Relaxed crystal structures

FeBe4Al (F-43m), relaxed in r2SCAN:
{"group": "F-43m", "cell": {"a": 6.015}, "sites": [["Fe", "4a", 0, 0, 0], ["Be", "16e", 0.6264, 0.6264, 0.6264], ["Al", "4c", 0.25, 0.25, 0.25]]}

NiBe4Al (F-43m), relaxed in r2SCAN:
{"group": "F-43m", "cell": {"a": 6.001}, "sites": [["Ni", "4a", 0, 0, 0], ["Be", "16e", 0.6261, 0.6261, 0.6261], ["Al", "4c", 0.25, 0.25, 0.25]]}

TiBe4Al (F-43m), relaxed in r2SCAN:
{"group": "F-43m", "cell": {"a": 6.344}, "sites": [["Ti", "4a", 0, 0, 0], ["Be", "16e", 0.6279, 0.6279, 0.6279], ["Al", "4c", 0.25, 0.25, 0.25]]}

ScBe4Al (F-43m), relaxed in r2SCAN:
{"group": "F-43m", "cell": {"a": 6.522}, "sites": [["Sc", "4a", 0, 0, 0], ["Be", "16e", 0.6283, 0.6283, 0.6283], ["Al", "4c", 0.25, 0.25, 0.25]]}

Be5Al (F-43m), relaxed in r2SCAN:
{"group": "F-43m", "cell": {"a": 6.052}, "sites": [["Be", "4a", 0, 0, 0], ["Be", "16e", 0.6252, 0.6252, 0.6252], ["Al", "4c", 0.25, 0.25, 0.25]]}
